Relaxed structures from a DFT study of Sb on B's site beside a vacancy of N in free-standing monolayer h-BN

They can include metastable forms and reference structures, such as a clean host or a free molecule. Learned potentials proposed many of the starting structures, and made any amorphous part.

A slab (B80N80Sb, net moment 1 μB), relaxed in rev-vdW-DF2:
161
Lattice="22.5838 0 0 -11.2919 19.5581 0 0 0 16" pbc="T T F"
B 10.04 -0.002 7.037
B 12.544 -0.002 7.037
N 10.04 1.45 7.038
N 12.544 1.45 7.039
B 11.292 2.177 7.049
N 0 18.829 7.033
N 7.539 1.45 7.095
N 15.045 1.45 7.096
B 8.789 2.177 7.075
B 13.795 2.177 7.077
N 8.786 3.628 7.112
N 11.292 3.628 7.085
N 13.798 3.628 7.115
B 10.039 4.354 7.121
B 12.545 4.354 7.123
N -1.253 16.652 7.095
N 1.253 16.652 7.093
B -2.506 17.378 7.097
B 0 17.378 7.068
B 2.506 17.378 7.094
N -2.503 18.829 7.06
N 2.503 18.829 7.058
B -3.753 19.556 7.094
B 3.753 19.556 7.093
N 5.044 1.45 7.246
N 17.54 1.45 7.247
B 6.29 2.176 7.175
B 16.293 2.176 7.178
N 6.281 3.626 7.211
N 16.303 3.627 7.216
B 7.534 4.353 7.179
B 15.05 4.353 7.184
N 7.531 5.801 7.229
N 10.039 5.804 7.179
N 12.545 5.804 7.182
N 15.052 5.801 7.236
B 8.786 6.529 7.228
B 11.292 6.53 7.211
B 13.798 6.529 7.235
B 0 13.028 7.249
N -2.507 14.478 7.204
N 0 14.476 7.178
N 2.507 14.478 7.199
B -3.762 15.205 7.212
B -1.254 15.203 7.155
B 1.254 15.203 7.153
B 3.762 15.205 7.206
N -3.759 16.653 7.155
N 3.759 16.653 7.151
B -5.012 17.378 7.199
B 5.012 17.378 7.195
N -5.002 18.829 7.153
N 5.002 18.829 7.152
B -6.248 19.553 7.247
B 6.248 19.553 7.246
B 5.031 4.35 7.323
B 17.553 4.35 7.328
N 5.024 5.796 7.348
B 6.278 6.524 7.299
B 16.305 6.524 7.307
N 6.276 7.972 7.327
N 8.785 7.977 7.287
N 11.292 7.979 7.28
N 13.799 7.977 7.294
N 16.308 7.972 7.338
B 7.531 8.701 7.323
B 10.039 8.705 7.315
B 12.545 8.705 7.319
B 15.053 8.701 7.333
B 3.763 10.859 7.346
N -3.762 12.307 7.312
N -1.254 12.302 7.287
N 1.254 12.302 7.284
N 3.762 12.307 7.304
B -5.017 13.036 7.323
B -2.508 13.03 7.267
B 2.508 13.03 7.261
B 5.017 13.036 7.314
N -5.015 14.483 7.286
N 5.015 14.483 7.278
B -6.27 15.21 7.341
B 6.27 15.21 7.335
N -6.263 16.655 7.308
N 6.263 16.656 7.303
B 3.808 2.176 7.4
B 18.776 2.176 7.402
N 3.779 3.622 7.428
N 18.805 3.622 7.432
N 17.56 5.796 7.356
B 3.768 6.513 7.426
B 18.816 6.513 7.434
N -3.765 7.961 7.416
N 3.765 7.961 7.407
B -5.02 8.691 7.374
B -2.508 8.681 7.434
B 2.509 8.681 7.427
B 5.02 8.691 7.363
N -5.019 10.139 7.367
N -2.508 10.129 7.383
N 0 10.126 7.392
N 2.508 10.129 7.376
N 5.019 10.139 7.356
N 7.531 10.149 7.361
N 15.053 10.149 7.371
N 10.039 10.153 7.383
N 12.545 10.153 7.387
B -6.274 10.869 7.37
B -3.763 10.859 7.355
B -1.254 10.854 7.356
B 1.254 10.854 7.352
B 6.275 10.869 7.359
B 8.785 10.88 7.397
B 11.292 10.882 7.424
B 13.799 10.879 7.405
N -6.274 12.317 7.371
N 6.274 12.317 7.361
N 8.785 12.328 7.448
B -7.529 13.048 7.421
B 7.529 13.048 7.412
N -7.527 14.496 7.432
N 7.527 14.496 7.425
B -7.514 17.38 7.427
B 7.514 17.381 7.425
N -7.483 18.827 7.388
N 7.483 18.827 7.387
N -2.513 5.781 7.531
N 2.514 5.781 7.526
N -1.254 7.949 7.494
N 1.254 7.949 7.49
B 0 8.678 7.464
N 11.292 12.331 7.503
N 13.799 12.328 7.455
B 10.039 13.062 7.52
B 12.545 13.061 7.523
B -8.78 15.229 7.541
B 8.781 15.229 7.537
N 2.574 1.444 7.589
N 20.01 1.444 7.59
B 2.526 4.336 7.573
B 20.058 4.336 7.577
N 0 5.763 7.641
B -1.255 6.501 7.564
B 1.256 6.501 7.561
N 10.039 14.51 7.604
N 12.545 14.51 7.607
N -8.772 16.676 7.583
N 8.772 16.676 7.58
B -8.711 19.536 7.648
B 8.711 19.536 7.648
B 11.292 15.251 7.695
N -1.272 3.595 7.774
N 1.272 3.595 7.772
B 0 4.317 7.756
B -10.015 17.424 7.824
B 10.015 17.424 7.823
B 1.385 2.167 7.877
B 21.2 2.167 7.877
N 11.292 16.699 7.855
N -9.902 18.848 7.978
N 9.902 18.848 7.978
Sb 0 0.569 8.967

A slab (B80N80Sb, charge -1), relaxed in rev-vdW-DF2:
161
Lattice="22.5838 0 0 -11.2919 19.5581 0 0 0 16" pbc="T T F"
N 10.041 1.449 6.946
N 12.543 1.449 6.945
N 0 18.827 6.945
B -1.252 19.555 6.947
B 1.252 19.555 6.947
N 7.541 1.449 7.008
N 15.043 1.449 7.005
B 8.788 2.176 6.988
B 11.292 2.177 6.957
B 13.796 2.176 6.985
N 8.786 3.629 7.03
N 11.292 3.629 6.998
N 13.798 3.629 7.026
B 10.038 4.355 7.042
B 12.546 4.355 7.039
N -1.252 16.649 7.02
N 1.252 16.649 7.022
B -2.507 17.377 7.02
B 0 17.376 6.989
B 2.507 17.377 7.022
N -2.502 18.827 6.973
N 2.502 18.827 6.974
B -3.756 19.555 7.011
B 3.756 19.554 7.011
B 6.288 2.175 7.1
B 16.296 2.174 7.096
N 6.281 3.628 7.144
N 16.303 3.628 7.138
B 7.53 4.352 7.11
B 15.054 4.352 7.104
N 10.038 5.805 7.112
N 12.545 5.805 7.109
B 11.292 6.532 7.147
N -2.506 14.476 7.146
N 0 14.474 7.122
B -1.254 15.201 7.092
B 1.254 15.201 7.095
N -3.757 16.651 7.086
N 3.757 16.651 7.09
B -5.014 17.379 7.137
B 5.014 17.379 7.14
N -5 18.827 7.083
N 5 18.827 7.083
N 5.051 1.45 7.178
N 17.533 1.45 7.175
N 7.531 5.803 7.174
N 15.053 5.803 7.166
B 8.784 6.53 7.174
B 13.8 6.53 7.168
N 8.785 7.979 7.245
N 11.292 7.981 7.229
N 13.799 7.979 7.238
N -1.253 12.3 7.245
N 1.253 12.3 7.249
B -2.507 13.028 7.219
B 0 13.026 7.205
B 2.507 13.028 7.225
N -5.013 14.482 7.234
N 2.506 14.476 7.151
N 5.013 14.482 7.242
B -3.762 15.204 7.152
B 3.762 15.204 7.158
B -6.253 19.553 7.196
B 6.253 19.553 7.195
B 5.025 4.347 7.283
B 17.559 4.347 7.276
N 5.024 5.798 7.316
N 17.56 5.798 7.307
B 6.275 6.523 7.26
B 16.309 6.523 7.25
N 6.276 7.973 7.298
N 16.308 7.973 7.287
B -5.017 8.689 7.332
B 5.017 8.689 7.342
B 7.529 8.702 7.293
B 10.038 8.709 7.274
B 12.546 8.709 7.271
B 15.055 8.702 7.284
N -5.018 10.139 7.326
N -2.506 10.127 7.349
N 5.018 10.139 7.337
N 7.53 10.151 7.338
N 12.545 10.156 7.349
N 15.054 10.151 7.328
B -6.273 10.871 7.329
B -3.76 10.857 7.315
B -1.253 10.851 7.324
B 1.253 10.851 7.327
B 3.76 10.857 7.325
B 6.273 10.871 7.339
N -6.272 12.318 7.33
N -3.761 12.305 7.267
N 3.76 12.305 7.276
N 6.272 12.318 7.34
B -5.016 13.036 7.277
B 5.016 13.036 7.286
B -6.27 15.213 7.297
B 6.27 15.213 7.303
N -6.26 16.655 7.26
N 6.26 16.655 7.264
B 3.808 2.172 7.372
B 18.775 2.172 7.368
N 3.784 3.625 7.41
N 18.8 3.625 7.405
B 3.763 6.507 7.41
B 18.821 6.507 7.402
N -3.764 7.959 7.381
N 3.764 7.96 7.391
B -2.505 8.675 7.407
B 2.505 8.675 7.414
N 0 10.123 7.369
N 2.506 10.127 7.357
N 10.039 10.156 7.353
B 8.785 10.885 7.374
B 11.292 10.889 7.395
B 13.799 10.885 7.367
N 8.785 12.332 7.43
N 13.799 12.332 7.424
B -7.528 13.054 7.385
B 7.528 13.054 7.393
N -7.525 14.498 7.397
N 7.525 14.498 7.404
B -7.516 17.387 7.399
B 7.516 17.387 7.401
N -7.479 18.828 7.367
N 7.479 18.828 7.366
N -2.514 5.779 7.521
N 2.514 5.779 7.527
N -1.252 7.944 7.481
N 1.252 7.944 7.485
B 0 8.671 7.452
N 11.292 12.335 7.48
B 10.039 13.072 7.502
B 12.545 13.072 7.499
B -8.78 15.241 7.519
B 8.78 15.241 7.522
N 2.604 1.451 7.611
N 19.98 1.451 7.609
B 2.519 4.324 7.596
B 20.065 4.324 7.592
B -1.252 6.487 7.568
B 1.251 6.487 7.571
N 10.038 14.516 7.589
N 12.546 14.516 7.587
N -8.768 16.678 7.568
N 8.768 16.678 7.569
N 0 5.751 7.67
B 11.292 15.271 7.679
B -8.72 19.539 7.659
B 8.72 19.539 7.658
B 0 4.287 7.841
N 11.292 16.708 7.84
B -10.014 17.454 7.822
B 10.014 17.454 7.823
N -1.292 3.592 7.867
N 1.291 3.592 7.869
N -9.906 18.859 7.988
N 9.906 18.859 7.987
B 1.431 2.14 8.06
B 21.153 2.14 8.059
Sb -0.001 0.735 9.055
